Relaxed structures from a DFT study of the reaction Co(C5H5)(CO)* → Co(C5H5)* + CO* (further dissociation; following CoCp(CO)2 → Co(C5H5)(CO)* + CO*; the grafted Co is bonded to three Ru of the surface) on bare Ru(0001)

They can include metastable forms and reference structures, such as a clean host or a free molecule. Learned potentials proposed many of the starting structures, and made any amorphous part.

A slab (C7CoH5O2Ru64), relaxed in r2SCAN+rVV10 with the first 32 atoms held:
79
Lattice="10.788 0 0 -5.394 9.3427 0 0 0 22.5" pbc="T T F"
Ru 0 1.557 6
Ru 2.697 1.557 6
Ru 5.394 1.557 6
Ru 8.091 1.557 6
Ru -1.348 3.893 6
Ru 1.349 3.893 6
Ru 4.046 3.893 6
Ru 6.743 3.893 6
Ru -2.697 6.229 6
Ru 0 6.229 6
Ru 2.697 6.229 6
Ru 5.394 6.229 6
Ru -4.045 8.564 6
Ru -1.348 8.564 6
Ru 1.349 8.564 6
Ru 4.046 8.564 6
Ru 1.349 0.779 8.126
Ru 4.045 0.779 8.126
Ru 6.743 0.779 8.126
Ru 9.44 0.779 8.126
Ru 0 3.114 8.126
Ru 2.697 3.114 8.126
Ru 5.394 3.114 8.126
Ru 8.091 3.114 8.126
Ru -1.348 5.45 8.126
Ru 1.349 5.45 8.126
Ru 4.046 5.45 8.126
Ru 6.743 5.45 8.126
Ru -2.697 7.786 8.126
Ru 0 7.786 8.126
Ru 2.697 7.786 8.126
Ru 5.394 7.786 8.126
Ru 0 1.543 10.233
Ru 1.341 3.893 10.245
Ru -2.704 6.226 10.228
Ru -0.005 6.233 10.24
Ru 2.701 6.229 10.238
Ru -4.055 8.571 10.229
Ru -1.349 8.574 10.246
Ru 2.697 1.552 10.254
Ru 5.39 1.56 10.257
Ru 8.088 1.563 10.258
Ru -1.342 3.898 10.255
Ru 4.038 3.899 10.256
Ru 6.742 3.898 10.268
Ru 5.399 6.228 10.251
Ru 1.349 8.571 10.258
Ru 4.043 8.564 10.264
Ru 1.335 0.796 12.288
Ru 4.047 0.809 12.302
Ru 6.752 0.8 12.302
Ru 9.433 0.774 12.291
Ru 0.001 3.123 12.306
Ru 2.696 3.115 12.308
Ru 5.386 3.117 12.302
Ru 8.085 3.124 12.312
Ru 6.736 5.43 12.303
Ru 4.045 5.459 12.302
Ru 0.003 7.836 12.321
Ru 2.727 7.805 12.289
Ru 5.367 7.793 12.296
Ru -1.367 5.409 12.363
Ru 1.38 5.416 12.37
Ru -2.738 7.802 12.417
C 0.089 6.149 13.879
C -2.864 7.767 14.284
Co -0.021 4.426 14.396
O 0.107 7.285 14.397
H -0.089 1.626 15.071
O -2.928 7.731 15.436
C -0.086 2.632 15.461
H 8.525 3.147 15.546
H 2.092 3.076 15.7
C -1.237 3.432 15.731
C 1.066 3.393 15.815
C 0.626 4.649 16.326
C -0.796 4.675 16.274
H -1.426 5.509 16.541
H 1.262 5.461 16.642

A slab (C7CoH5O2Ru64), relaxed in r2SCAN+rVV10 with the first 32 atoms held:
79
Lattice="10.788 0 0 -5.394 9.3427 0 0 0 22.5" pbc="T T F"
Ru 0 1.557 6
Ru 2.697 1.557 6
Ru 5.394 1.557 6
Ru 8.091 1.557 6
Ru -1.348 3.893 6
Ru 1.349 3.893 6
Ru 4.046 3.893 6
Ru 6.743 3.893 6
Ru -2.697 6.229 6
Ru 0 6.229 6
Ru 2.697 6.229 6
Ru 5.394 6.229 6
Ru -4.045 8.564 6
Ru -1.348 8.564 6
Ru 1.349 8.564 6
Ru 4.046 8.564 6
Ru 1.349 0.779 8.126
Ru 4.045 0.779 8.126
Ru 6.743 0.779 8.126
Ru 9.44 0.779 8.126
Ru 0 3.114 8.126
Ru 2.697 3.114 8.126
Ru 5.394 3.114 8.126
Ru 8.091 3.114 8.126
Ru -1.348 5.45 8.126
Ru 1.349 5.45 8.126
Ru 4.046 5.45 8.126
Ru 6.743 5.45 8.126
Ru -2.697 7.786 8.126
Ru 0 7.786 8.126
Ru 2.697 7.786 8.126
Ru 5.394 7.786 8.126
Ru -0.002 1.54 10.221
Ru 5.391 1.557 10.244
Ru -1.35 3.897 10.248
Ru 1.336 3.89 10.235
Ru -2.703 6.227 10.246
Ru -0.007 6.23 10.241
Ru 2.705 6.236 10.231
Ru 2.699 1.559 10.257
Ru 8.088 1.553 10.257
Ru 4.038 3.894 10.253
Ru 6.752 3.9 10.253
Ru 5.398 6.227 10.252
Ru -4.045 8.558 10.258
Ru -1.35 8.563 10.269
Ru 1.35 8.574 10.256
Ru 4.04 8.567 10.259
Ru 1.352 0.771 12.286
Ru 4.034 0.795 12.301
Ru 6.745 0.808 12.298
Ru 9.445 0.782 12.29
Ru -0.019 3.125 12.303
Ru 2.683 3.129 12.311
Ru 5.395 3.124 12.298
Ru 8.073 3.085 12.305
Ru 1.383 5.429 12.338
Ru 4.054 5.456 12.292
Ru 0.019 7.842 12.33
Ru 2.727 7.802 12.289
Ru 5.366 7.804 12.302
Ru 6.695 5.428 12.371
Ru -2.727 7.853 12.354
Ru -1.337 5.42 12.489
C -2.734 6.166 13.775
C 0.154 6.14 13.896
Co 0.201 4.391 14.396
O 0.161 7.274 14.415
O -2.875 6.389 14.938
H -0.148 1.626 15.092
C 0.027 2.619 15.477
H 2.261 2.773 15.471
C 1.304 3.223 15.689
H 8.749 3.422 15.787
C -0.97 3.558 15.868
C 1.089 4.523 16.237
C -0.314 4.728 16.349
H 1.857 5.245 16.47
H -0.805 5.635 16.667

A slab (C7CoH5O2Ru64), relaxed in r2SCAN+rVV10 with the first 32 atoms held:
79
Lattice="10.788 0 0 -5.394 9.3427 0 0 0 22.5" pbc="T T F"
Ru 0 1.557 6
Ru 2.697 1.557 6
Ru 5.394 1.557 6
Ru 8.091 1.557 6
Ru -1.348 3.893 6
Ru 1.349 3.893 6
Ru 4.046 3.893 6
Ru 6.743 3.893 6
Ru -2.697 6.229 6
Ru 0 6.229 6
Ru 2.697 6.229 6
Ru 5.394 6.229 6
Ru -4.045 8.564 6
Ru -1.348 8.564 6
Ru 1.349 8.564 6
Ru 4.046 8.564 6
Ru 1.349 0.779 8.126
Ru 4.045 0.779 8.126
Ru 6.743 0.779 8.126
Ru 9.44 0.779 8.126
Ru 0 3.114 8.126
Ru 2.697 3.114 8.126
Ru 5.394 3.114 8.126
Ru 8.091 3.114 8.126
Ru -1.348 5.45 8.126
Ru 1.349 5.45 8.126
Ru 4.046 5.45 8.126
Ru 6.743 5.45 8.126
Ru -2.697 7.786 8.126
Ru 0 7.786 8.126
Ru 2.697 7.786 8.126
Ru 5.394 7.786 8.126
Ru -1.351 3.884 10.232
Ru 4.043 3.896 10.244
Ru -2.698 6.24 10.235
Ru 0 6.235 10.241
Ru -4.062 8.575 10.22
Ru -1.349 8.56 10.248
Ru 1.345 8.57 10.246
Ru 5.393 1.545 10.254
Ru 0.001 1.558 10.259
Ru 2.691 1.562 10.256
Ru 8.083 1.555 10.252
Ru 1.354 3.886 10.256
Ru 6.744 3.897 10.253
Ru 2.691 6.229 10.268
Ru 5.39 6.226 10.256
Ru 4.037 8.568 10.259
Ru 1.341 0.773 12.29
Ru 4.025 0.808 12.304
Ru 9.467 0.793 12.301
Ru -0.004 3.08 12.289
Ru 2.716 3.097 12.298
Ru 5.395 3.108 12.299
Ru 8.084 3.104 12.292
Ru -1.391 5.432 12.338
Ru 1.379 5.405 12.33
Ru 4.057 5.452 12.301
Ru 6.754 5.453 12.311
Ru -2.685 7.796 12.303
Ru 5.378 7.789 12.285
Ru 6.742 0.832 12.371
Ru 2.765 7.777 12.352
Ru -0.038 7.791 12.49
C 1.308 8.623 13.774
C -0.162 6.14 13.894
O 0.816 5.563 14.415
Co -1.699 6.975 14.395
O 1.57 8.638 14.937
H -3.896 8.685 15.096
H 6.648 6.026 15.469
C -3.131 8.025 15.479
C -3.264 6.619 15.689
H 4.009 0.048 15.792
C -1.814 8.403 15.871
C -2.036 6.138 16.234
C -1.143 7.24 16.349
H -1.809 5.109 16.465
H -0.113 7.197 16.666

A slab (C7CoH5O2Ru64), relaxed in r2SCAN+rVV10 with the first 32 atoms held:
79
Lattice="10.788 0 0 -5.394 9.3427 0 0 0 22.5" pbc="T T F"
Ru 0 1.557 6
Ru 2.697 1.557 6
Ru 5.394 1.557 6
Ru 8.091 1.557 6
Ru -1.348 3.893 6
Ru 1.348 3.893 6
Ru 4.045 3.893 6
Ru 6.743 3.893 6
Ru -2.697 6.228 6
Ru 0 6.228 6
Ru 2.697 6.228 6
Ru 5.394 6.228 6
Ru -4.045 8.564 6
Ru -1.348 8.564 6
Ru 1.348 8.564 6
Ru 4.045 8.564 6
Ru 1.348 0.779 8.126
Ru 4.045 0.779 8.126
Ru 6.743 0.779 8.126
Ru 9.44 0.779 8.126
Ru 0 3.114 8.126
Ru 2.697 3.114 8.126
Ru 5.394 3.114 8.126
Ru 8.091 3.114 8.126
Ru -1.348 5.45 8.126
Ru 1.348 5.45 8.126
Ru 4.045 5.45 8.126
Ru 6.743 5.45 8.126
Ru -2.697 7.786 8.126
Ru 0 7.786 8.126
Ru 2.697 7.786 8.126
Ru 5.394 7.786 8.126
Ru 0 1.554 10.248
Ru 6.737 3.891 10.247
Ru -2.692 6.235 10.241
Ru -0.002 6.235 10.23
Ru 5.379 6.235 10.247
Ru -1.358 8.563 10.238
Ru 1.352 8.569 10.237
Ru 2.695 1.56 10.254
Ru 5.395 1.551 10.251
Ru 8.078 1.558 10.254
Ru -1.35 3.893 10.258
Ru 1.352 3.896 10.252
Ru 4.048 3.895 10.252
Ru 2.691 6.233 10.259
Ru -4.048 8.561 10.258
Ru 4.044 8.561 10.273
Ru 1.353 0.766 12.295
Ru 4.027 0.796 12.297
Ru 6.745 0.798 12.302
Ru 9.431 0.775 12.306
Ru 0.032 3.091 12.308
Ru 2.702 3.12 12.292
Ru 5.374 3.085 12.299
Ru 1.356 5.436 12.301
Ru 4.022 5.45 12.298
Ru 6.703 5.475 12.319
Ru -2.707 7.822 12.295
Ru 2.712 7.788 12.304
Ru 5.387 7.801 12.297
Ru 8.089 3.077 12.36
Ru -1.324 5.414 12.353
Ru -0.003 7.792 12.441
C -2.639 4.722 13.918
C -0.025 7.705 14.303
Co -1.188 3.762 14.358
O 7.172 5.275 14.444
H 1.241 2.324 14.991
C 0.372 2.824 15.391
H 9.647 1.178 15.519
O -0.039 7.631 15.457
H 1.066 4.939 15.626
C -0.884 2.212 15.693
C 0.288 4.201 15.751
C -1.732 3.208 16.253
C -1.009 4.436 16.288
H 8.028 3.071 16.55
H -1.389 5.392 16.613

A slab (C7CoH5O2Ru64), relaxed in r2SCAN+rVV10 with the first 32 atoms held:
79
Lattice="10.788 0 0 -5.394 9.3427 0 0 0 22.5" pbc="T T F"
Ru 0 1.557 6
Ru 2.697 1.557 6
Ru 5.394 1.557 6
Ru 8.091 1.557 6
Ru -1.348 3.893 6
Ru 1.348 3.893 6
Ru 4.045 3.893 6
Ru 6.743 3.893 6
Ru -2.697 6.228 6
Ru 0 6.228 6
Ru 2.697 6.228 6
Ru 5.394 6.228 6
Ru -4.045 8.564 6
Ru -1.348 8.564 6
Ru 1.348 8.564 6
Ru 4.045 8.564 6
Ru 1.348 0.779 8.126
Ru 4.045 0.779 8.126
Ru 6.743 0.779 8.126
Ru 9.44 0.779 8.126
Ru 0 3.114 8.126
Ru 2.697 3.114 8.126
Ru 5.394 3.114 8.126
Ru 8.091 3.114 8.126
Ru -1.348 5.45 8.126
Ru 1.348 5.45 8.126
Ru 4.045 5.45 8.126
Ru 6.743 5.45 8.126
Ru -2.697 7.786 8.126
Ru 0 7.786 8.126
Ru 2.697 7.786 8.126
Ru 5.394 7.786 8.126
Ru 2.698 1.564 10.248
Ru 5.399 1.557 10.234
Ru 8.091 1.557 10.248
Ru -1.348 3.895 10.248
Ru 6.725 3.904 10.235
Ru -2.694 6.224 10.235
Ru -0.004 6.222 10.244
Ru 2.687 6.235 10.248
Ru -4.051 8.56 10.248
Ru -1.358 8.57 10.228
Ru 1.352 8.57 10.243
Ru -0.009 1.563 10.258
Ru 1.342 3.89 10.274
Ru 4.046 3.898 10.27
Ru 5.389 6.226 10.27
Ru 4.046 8.571 10.274
Ru 1.466 0.711 12.321
Ru 4.027 0.798 12.295
Ru 6.767 0.77 12.297
Ru 2.703 3.122 12.303
Ru 5.357 3.108 12.299
Ru -1.33 5.433 12.301
Ru 1.338 5.422 12.308
Ru 4.032 5.458 12.308
Ru 6.73 5.485 12.299
Ru -2.722 7.795 12.295
Ru 2.717 7.809 12.306
Ru 5.391 7.776 12.303
Ru 9.353 0.738 12.356
Ru 8.041 3.144 12.423
Ru -0.009 3.211 12.357
Ru -0.01 7.792 12.432
Co 0.158 1.47 14.05
C 7.679 3.289 14.25
C -0.008 7.832 14.3
O 7.451 3.38 15.381
O -0.01 7.862 15.454
H 2.252 0.316 15.566
C 0.021 0.225 15.705
C 1.308 0.832 15.651
C 1.127 2.245 15.712
H 1.91 2.987 15.673
H 5.211 8.509 15.658
H 8.765 1.122 15.844
C 9.834 1.262 15.799
C -0.271 2.508 15.805
H -0.729 3.483 15.853

A slab (C7CoH5O2Ru64), relaxed in r2SCAN+rVV10 with the first 32 atoms held:
79
Lattice="10.788 0 0 -5.394 9.3427 0 0 0 22.5" pbc="T T F"
Ru 0 1.557 6
Ru 2.697 1.557 6
Ru 5.394 1.557 6
Ru 8.091 1.557 6
Ru -1.348 3.893 6
Ru 1.348 3.893 6
Ru 4.045 3.893 6
Ru 6.743 3.893 6
Ru -2.697 6.228 6
Ru 0 6.228 6
Ru 2.697 6.228 6
Ru 5.394 6.228 6
Ru -4.045 8.564 6
Ru -1.348 8.564 6
Ru 1.348 8.564 6
Ru 4.045 8.564 6
Ru 1.348 0.779 8.126
Ru 4.045 0.779 8.126
Ru 6.743 0.779 8.126
Ru 9.44 0.779 8.126
Ru 0 3.114 8.126
Ru 2.697 3.114 8.126
Ru 5.394 3.114 8.126
Ru 8.091 3.114 8.126
Ru -1.348 5.45 8.126
Ru 1.348 5.45 8.126
Ru 4.045 5.45 8.126
Ru 6.743 5.45 8.126
Ru -2.697 7.786 8.126
Ru 0 7.786 8.126
Ru 2.697 7.786 8.126
Ru 5.394 7.786 8.126
Ru 5.392 1.551 10.24
Ru 0.008 6.222 10.209
Ru 2.688 6.234 10.243
Ru 5.387 6.225 10.228
Ru -1.355 8.569 10.233
Ru 1.356 8.573 10.233
Ru -0.002 1.559 10.256
Ru 2.696 1.559 10.256
Ru 8.087 1.557 10.256
Ru -1.355 3.899 10.271
Ru 1.35 3.899 10.253
Ru 4.052 3.901 10.258
Ru 6.737 3.901 10.268
Ru -2.693 6.231 10.251
Ru -4.052 8.564 10.259
Ru 4.045 8.566 10.261
Ru 1.441 0.723 12.338
Ru 9.342 0.717 12.334
Ru 4.017 0.791 12.301
Ru 6.758 0.789 12.305
Ru 2.713 3.127 12.296
Ru 5.378 3.094 12.302
Ru 8.067 3.1 12.341
Ru 0.019 3.218 12.333
Ru 1.345 5.411 12.302
Ru 4.037 5.45 12.3
Ru -2.723 7.834 12.303
Ru 2.718 7.804 12.302
Ru 5.395 7.765 12.297
Ru -1.33 5.409 12.374
Ru 6.732 5.45 12.374
Ru -0.003 7.784 12.42
C -2.709 4.901 13.834
Co -0.009 1.557 14.031
C -0.027 7.727 14.29
O -2.689 4.772 15.011
O -0.047 7.691 15.443
H -0.213 3.882 15.638
C 10.156 0.563 15.745
C 0.788 0.685 15.736
C 9.601 1.875 15.713
C 1.11 2.073 15.704
H 8.551 2.125 15.691
H 2.105 2.491 15.67
C -0.111 2.808 15.679
H -3.898 9.212 15.737
H 4.205 8.982 15.751

A slab (C7CoH5O2Ru64), relaxed in r2SCAN+rVV10 with the first 32 atoms held:
79
Lattice="10.788 0 0 -5.394 9.3427 0 0 0 22.5" pbc="T T F"
Ru 0 1.557 6
Ru 2.697 1.557 6
Ru 5.394 1.557 6
Ru 8.091 1.557 6
Ru -1.348 3.893 6
Ru 1.348 3.893 6
Ru 4.045 3.893 6
Ru 6.743 3.893 6
Ru -2.697 6.228 6
Ru 0 6.228 6
Ru 2.697 6.228 6
Ru 5.394 6.228 6
Ru -4.045 8.564 6
Ru -1.348 8.564 6
Ru 1.348 8.564 6
Ru 4.045 8.564 6
Ru 1.348 0.779 8.126
Ru 4.045 0.779 8.126
Ru 6.743 0.779 8.126
Ru 9.44 0.779 8.126
Ru 0 3.114 8.126
Ru 2.697 3.114 8.126
Ru 5.394 3.114 8.126
Ru 8.091 3.114 8.126
Ru -1.348 5.45 8.126
Ru 1.348 5.45 8.126
Ru 4.045 5.45 8.126
Ru 6.743 5.45 8.126
Ru -2.697 7.786 8.126
Ru 0 7.786 8.126
Ru 2.697 7.786 8.126
Ru 5.394 7.786 8.126
Ru 5.392 1.551 10.24
Ru -1.347 3.888 10.234
Ru -2.699 6.232 10.229
Ru 0.004 6.224 10.226
Ru -1.358 8.562 10.228
Ru 1.355 8.569 10.237
Ru 0.001 1.561 10.272
Ru 2.7 1.561 10.259
Ru 8.087 1.562 10.267
Ru 1.344 3.898 10.256
Ru 4.051 3.896 10.259
Ru 6.742 3.901 10.254
Ru 2.686 6.228 10.253
Ru 5.396 6.22 10.27
Ru -4.049 8.567 10.265
Ru 4.048 8.56 10.26
Ru 1.451 0.724 12.339
Ru 9.341 0.718 12.336
Ru 4.018 0.79 12.3
Ru 6.77 0.804 12.301
Ru 2.714 3.128 12.3
Ru 5.396 3.104 12.302
Ru 8.067 3.105 12.296
Ru 0.012 3.196 12.336
Ru 1.356 5.419 12.306
Ru 4.032 5.454 12.303
Ru 6.723 5.454 12.302
Ru -2.722 7.809 12.3
Ru 2.724 7.802 12.304
Ru 5.396 7.766 12.304
Ru -1.358 5.423 12.446
Ru 0.021 7.809 12.426
Co -0.016 1.533 14.041
C -1.524 5.39 14.303
C 0.215 8.021 14.274
O 0.336 8.144 15.416
O -1.619 5.375 15.455
H 9.008 0.029 15.675
C 0.431 0.367 15.701
C 9.838 0.718 15.705
C 1.192 1.573 15.73
H 2.269 1.641 15.712
C -1.043 2.139 15.744
H 8.834 2.717 15.743
H -4.561 8.709 15.657
C 0.281 2.667 15.751
H 0.543 3.714 15.765
